Relaxed surfaces of Sr2Zn3O5 (Immm)

Miller indices refer to the conventional cell with roughly a = 3.4 Å, b = 4.1 Å, c = 18.6 Å. A slab's termination, or an adsorbate's site, needn't be the most stable one. Unless it was free, the lattice is the bulk crystal's, which may come from another functional.

A (010) slab with CO added as an adsorbate (1 C, 51 O, 20 Sr and 30 Zn atoms), relaxed in r2SCAN with the first 60 atoms held:
102
Lattice="6.7216 0 0 0 18.2969 0 0 0 23.7997" pbc="T T F"
O 1.68 5.005 6.302
O 5.041 5.005 6.302
O 1.68 13.292 6.302
O 5.041 13.292 6.302
Zn 0 3.809 6.401
Zn 3.361 3.809 6.401
Zn 0 14.488 6.401
Zn 3.361 14.488 6.401
Zn 0 0 6.582
Zn 3.361 0 6.582
O 0 1.86 6.593
O 3.361 1.86 6.593
Sr 0 7.163 6.608
Sr 3.361 7.163 6.608
O 1.68 9.148 6.552
O 5.041 9.148 6.552
Sr 0 11.134 6.608
Sr 3.361 11.134 6.608
O 0 16.437 6.593
O 3.361 16.437 6.593
O 0 4.102 8.498
O 3.361 4.102 8.498
Zn 1.68 5.156 8.481
Zn 5.041 5.156 8.481
O 1.68 7.154 8.53
O 5.041 7.154 8.53
O 1.68 11.143 8.53
O 5.041 11.143 8.53
Zn 1.68 13.141 8.481
Zn 5.041 13.141 8.481
O 0 14.195 8.498
O 3.361 14.195 8.498
Sr 1.68 1.948 8.587
Sr 5.041 1.948 8.587
Zn 1.68 9.148 8.572
Zn 5.041 9.148 8.572
Sr 1.68 16.348 8.587
Sr 5.041 16.348 8.587
O 0 0 8.701
O 3.361 0 8.701
Zn 0 0 10.65
Zn 3.361 0 10.65
O 0 2.03 10.65
O 3.361 2.03 10.65
Zn 0 3.95 10.65
Zn 3.361 3.95 10.65
O 1.68 5.098 10.65
O 5.041 5.098 10.65
Sr 0 7.119 10.65
Sr 3.361 7.119 10.65
O 1.68 9.148 10.65
O 5.041 9.148 10.65
Sr 0 11.177 10.65
Sr 3.361 11.177 10.65
O 1.68 13.199 10.65
O 5.041 13.199 10.65
Zn 0 14.347 10.65
Zn 3.361 14.347 10.65
O 0 16.267 10.65
O 3.361 16.267 10.65
O 3.358 0.002 12.609
O 6.72 0.011 12.619
Sr 1.671 1.925 12.712
Sr 5.05 1.925 12.711
O 5.038 7.174 12.75
Zn 1.7 9.153 12.712
Zn 5.022 9.153 12.712
O 1.691 11.128 12.748
O 5.029 11.128 12.748
Sr 1.666 16.352 12.72
Sr 5.056 16.352 12.721
O 0 4.135 12.82
O 3.361 4.114 12.815
Zn 1.686 5.183 12.802
Zn 5.036 5.183 12.801
O 1.683 7.174 12.75
Zn 1.697 13.115 12.797
Zn 5.024 13.115 12.797
O 0 14.116 12.777
O 3.361 14.201 12.815
Zn 3.362 0.012 14.722
O 3.362 1.884 14.697
Sr 3.361 7.18 14.709
Sr 0 7.273 14.687
O 1.674 9.16 14.746
O 5.049 9.16 14.745
Sr 0 11.092 14.676
Sr 3.361 11.13 14.709
O 0.002 16.141 14.708
O 3.362 16.44 14.731
O 0.001 2.201 14.783
Zn 3.361 3.848 14.895
Zn 0 14.254 14.903
Zn 3.36 14.465 14.893
Zn 0 4.158 14.967
O 1.723 5.137 15.008
O 5 5.137 15.009
O 1.713 13.195 15.001
O 5.009 13.195 15.001
Zn -0.001 17.818 15.274
C 0.001 1.398 15.837
O 0.001 1.799 16.98

A (010) slab (50 O, 20 Sr and 30 Zn atoms), relaxed in r2SCAN with the first 60 atoms held:
100
Lattice="6.7216 0 0 0 18.2969 0 0 0 23.7997" pbc="T T F"
O 1.68 5.005 6.302
O 5.041 5.005 6.302
O 1.68 13.292 6.302
O 5.041 13.292 6.302
Zn 0 3.809 6.401
Zn 3.361 3.809 6.401
Zn 0 14.488 6.401
Zn 3.361 14.488 6.401
Zn 0 0 6.582
Zn 3.361 0 6.582
O 0 1.86 6.593
O 3.361 1.86 6.593
Sr 0 7.163 6.608
Sr 3.361 7.163 6.608
O 1.68 9.148 6.552
O 5.041 9.148 6.552
Sr 0 11.134 6.608
Sr 3.361 11.134 6.608
O 0 16.437 6.593
O 3.361 16.437 6.593
O 0 4.102 8.498
O 3.361 4.102 8.498
Zn 1.68 5.156 8.481
Zn 5.041 5.156 8.481
O 1.68 7.154 8.53
O 5.041 7.154 8.53
O 1.68 11.143 8.53
O 5.041 11.143 8.53
Zn 1.68 13.141 8.481
Zn 5.041 13.141 8.481
O 0 14.195 8.498
O 3.361 14.195 8.498
Sr 1.68 1.948 8.587
Sr 5.041 1.948 8.587
Zn 1.68 9.148 8.572
Zn 5.041 9.148 8.572
Sr 1.68 16.348 8.587
Sr 5.041 16.348 8.587
O 0 0 8.701
O 3.361 0 8.701
Zn 0 0 10.65
Zn 3.361 0 10.65
O 0 2.03 10.65
O 3.361 2.03 10.65
Zn 0 3.95 10.65
Zn 3.361 3.95 10.65
O 1.68 5.098 10.65
O 5.041 5.098 10.65
Sr 0 7.119 10.65
Sr 3.361 7.119 10.65
O 1.68 9.148 10.65
O 5.041 9.148 10.65
Sr 0 11.177 10.65
Sr 3.361 11.177 10.65
O 1.68 13.199 10.65
O 5.041 13.199 10.65
Zn 0 14.347 10.65
Zn 3.361 14.347 10.65
O 0 16.267 10.65
O 3.361 16.267 10.65
O 0 0.001 12.6
O 3.361 0 12.599
Sr 1.68 1.948 12.716
Sr 5.042 1.949 12.714
Zn 1.679 9.148 12.726
Zn 5.042 9.147 12.726
Sr 1.68 16.349 12.716
Sr 5.042 16.347 12.713
O 0 4.099 12.8
O 3.361 4.103 12.802
Zn 1.679 5.154 12.816
Zn 5.042 5.153 12.817
O 1.679 7.152 12.769
O 5.042 7.152 12.769
O 1.679 11.143 12.768
O 5.041 11.143 12.769
Zn 1.68 13.141 12.817
Zn 5.041 13.141 12.817
O -0.001 14.194 12.8
O 3.36 14.193 12.8
Zn 3.362 0 14.718
Zn 6.721 -0.001 14.719
O 0.001 1.859 14.709
O 3.361 1.86 14.708
Sr 0 7.16 14.689
Sr 3.361 7.161 14.69
O 1.681 9.147 14.744
O 5.042 9.147 14.744
Sr 0 11.133 14.69
Sr 3.361 11.133 14.689
O 0 16.436 14.705
O 3.361 16.437 14.707
Zn 0.001 3.809 14.9
Zn 3.361 3.81 14.899
Zn 0.001 14.485 14.897
Zn 3.361 14.487 14.898
O 1.68 5.005 14.997
O 5.043 5.005 14.997
O 1.681 13.29 14.995
O 5.042 13.291 14.995

A (010) slab with H added as an adsorbate (1 H, 40 O, 16 Sr and 24 Zn atoms), relaxed in r2SCAN with the first 40 atoms held:
81
Lattice="6.7216 0 0 0 18.2969 0 0 0 21.6998" pbc="T T F"
Zn 0 3.835 6.436
Zn 3.361 3.835 6.436
O 1.68 5.034 6.368
O 5.041 5.034 6.368
O 1.68 13.262 6.368
O 5.041 13.262 6.368
Zn 0 14.461 6.436
Zn 3.361 14.461 6.436
Zn 0 0 6.525
Zn 3.361 0 6.525
O 1.68 9.148 6.51
O 5.041 9.148 6.51
O 0 1.886 6.554
O 3.361 1.886 6.554
Sr 0 7.184 6.603
Sr 3.361 7.184 6.603
Sr 0 11.113 6.603
Sr 3.361 11.113 6.603
O 0 16.411 6.554
O 3.361 16.411 6.554
O 0 0 8.55
O 3.361 0 8.55
Sr 1.68 1.954 8.55
Sr 5.041 1.954 8.55
O 0 4.067 8.55
O 3.361 4.067 8.55
Zn 1.68 5.223 8.55
Zn 5.041 5.223 8.55
O 1.68 7.207 8.55
O 5.041 7.207 8.55
Zn 1.68 9.148 8.55
Zn 5.041 9.148 8.55
O 1.68 11.09 8.55
O 5.041 11.09 8.55
Zn 1.68 13.074 8.55
Zn 5.041 13.074 8.55
O 0 14.23 8.55
O 3.361 14.23 8.55
Sr 1.68 16.343 8.55
Sr 5.041 16.343 8.55
Sr 0.016 7.213 10.614
Sr 3.31 7.206 10.625
O 1.676 9.13 10.555
Zn 0.007 18.29 10.596
Zn 3.354 18.29 10.597
O 3.364 2.024 10.704
O 6.714 2.023 10.699
Zn 0.003 3.995 10.687
Zn 3.362 3.994 10.684
O 1.683 5.119 10.685
O 5.037 5.17 10.73
O 5.002 9.065 10.654
Sr 0.011 11.118 10.691
Sr 3.357 11.116 10.691
O 1.679 13.193 10.679
O 5.042 13.209 10.669
Zn 0.003 14.307 10.681
Zn 3.358 14.306 10.682
O 0.001 16.284 10.692
O 3.358 16.283 10.692
O 0.001 -0.002 12.631
Sr 1.678 1.942 12.584
Sr 5.042 1.885 12.585
O 1.686 11.039 12.641
O 5.051 11.106 12.645
Sr 1.68 16.319 12.582
Sr 5.041 16.32 12.574
O 3.363 18.294 12.632
O 1.615 7.284 12.711
Zn 1.71 9.174 12.665
Zn 5.046 9.257 12.671
Zn 5.058 5.148 12.816
Zn 1.69 5.303 12.811
Zn 1.682 12.999 12.812
Zn 5.044 13.041 12.812
O 0.032 4.121 12.896
O 3.357 4.152 12.898
O 0.009 14.175 12.883
O 3.356 14.172 12.882
O 5.374 7.28 12.999
H 6.279 7.265 13.371

A (010) slab (40 O, 16 Sr and 24 Zn atoms), relaxed in r2SCAN with the first 40 atoms held:
80
Lattice="6.7216 0 0 0 18.2969 0 0 0 21.6998" pbc="T T F"
Zn 0 3.835 6.436
Zn 3.361 3.835 6.436
O 1.68 5.034 6.368
O 5.041 5.034 6.368
O 1.68 13.262 6.368
O 5.041 13.262 6.368
Zn 0 14.461 6.436
Zn 3.361 14.461 6.436
Zn 0 0 6.525
Zn 3.361 0 6.525
O 1.68 9.148 6.51
O 5.041 9.148 6.51
O 0 1.886 6.554
O 3.361 1.886 6.554
Sr 0 7.184 6.603
Sr 3.361 7.184 6.603
Sr 0 11.113 6.603
Sr 3.361 11.113 6.603
O 0 16.411 6.554
O 3.361 16.411 6.554
O 0 0 8.55
O 3.361 0 8.55
Sr 1.68 1.954 8.55
Sr 5.041 1.954 8.55
O 0 4.067 8.55
O 3.361 4.067 8.55
Zn 1.68 5.223 8.55
Zn 5.041 5.223 8.55
O 1.68 7.207 8.55
O 5.041 7.207 8.55
Zn 1.68 9.148 8.55
Zn 5.041 9.148 8.55
O 1.68 11.09 8.55
O 5.041 11.09 8.55
Zn 1.68 13.074 8.55
Zn 5.041 13.074 8.55
O 0 14.23 8.55
O 3.361 14.23 8.55
Sr 1.68 16.343 8.55
Sr 5.041 16.343 8.55
O 1.671 9.148 10.549
O 5.031 9.151 10.546
Zn 0 0 10.608
Zn 3.36 0 10.609
O 0 2.018 10.697
O 3.36 2.017 10.698
Zn 3.358 4.005 10.692
Zn 6.721 4.005 10.693
O 1.678 5.1 10.678
O 5.038 5.098 10.678
Sr 3.345 7.216 10.688
Sr 6.707 7.213 10.687
Sr 3.352 11.082 10.69
Sr 6.713 11.083 10.688
O 1.68 13.199 10.678
O 5.04 13.197 10.68
Zn 3.36 14.293 10.69
Zn 6.72 14.293 10.691
O 3.361 16.28 10.699
O 6.721 16.281 10.698
O 3.359 0.001 12.628
O 6.72 0 12.627
Sr 1.682 1.98 12.578
Sr 5.042 1.981 12.576
O 5.017 7.291 12.647
O 1.677 11.007 12.648
Sr 1.68 16.316 12.578
Sr 5.041 16.317 12.578
O 1.654 7.291 12.662
Zn 1.664 9.148 12.668
Zn 5.038 9.149 12.666
O 5.04 11.007 12.653
Zn 1.665 5.334 12.808
Zn 5.028 5.332 12.804
Zn 1.676 12.964 12.806
Zn 5.041 12.965 12.806
O 3.35 4.173 12.885
O 6.712 4.174 12.883
O 3.358 14.125 12.886
O 6.719 14.127 12.884
